Relaxed crystal structures

La3NiGa (C2/m), relaxed in r2SCAN:
{"group": "C2/m", "cell": {"a": 8.996, "b": 6.893, "c": 9.389, "beta": 115.75}, "sites": [["La", "4i", 0.1109, 0, 0.3025], ["La", "4i", 0.2802, 0, 0.6725], ["La", "4i", 0.3232, 0, 0.0872], ["Ni", "4g", 0, 0.1899, 0], ["Ga", "4h", 0, 0.3174, 0.5]]}

La3Ir2Ga3 (Cmcm), relaxed in r2SCAN:
{"group": "Cmcm", "cell": {"a": 4.251, "b": 11.056, "c": 15.682}, "sites": [["La", "4c", 0, 0.1616, 0.25], ["La", "8f", 0, 0.4396, 0.1055], ["Ir", "8f", 0, 0.2752, 0.6126], ["Ga", "4c", 0, 0.8646, 0.25], ["Ga", "8f", 0, 0.1623, 0.0343]]}

La4Pt3Ga (Pmm2), relaxed in r2SCAN:
{"group": "Pmm2", "cell": {"a": 4.019, "b": 4.532, "c": 11.409}, "sites": [["La", "1a", 0, 0, 0], ["La", "1b", 0, 0.5, 0.2836], ["La", "1c", 0.5, 0, 0.5049], ["La", "1d", 0.5, 0.5, 0.7668], ["Pt", "1a", 0, 0, 0.7301], ["Pt", "1b", 0, 0.5, 0.5486], ["Pt", "1c", 0.5, 0, 0.2164], ["Ga", "1d", 0.5, 0.5, 0.0685]]}

La4Ag3Ga (P4/mmm), relaxed in r2SCAN:
{"group": "P4/mmm", "cell": {"a": 3.784, "c": 15.386}, "sites": [["La", "2g", 0, 0, 0.1264], ["La", "2g", 0, 0, 0.3798], ["Ag", "1c", 0.5, 0.5, 0], ["Ag", "2h", 0.5, 0.5, 0.2489], ["Ga", "1d", 0.5, 0.5, 0.5]]}

La4Ag3Ga (Pmm2), relaxed in r2SCAN:
{"group": "Pmm2", "cell": {"a": 4.03, "b": 4.798, "c": 11.789}, "sites": [["La", "1a", 0, 0, 0], ["La", "1b", 0, 0.5, 0.2859], ["La", "1c", 0.5, 0, 0.5001], ["La", "1d", 0.5, 0.5, 0.79], ["Ag", "1a", 0, 0, 0.7152], ["Ag", "1b", 0, 0.5, 0.5712], ["Ag", "1c", 0.5, 0, 0.2134], ["Ga", "1d", 0.5, 0.5, 0.0649]]}
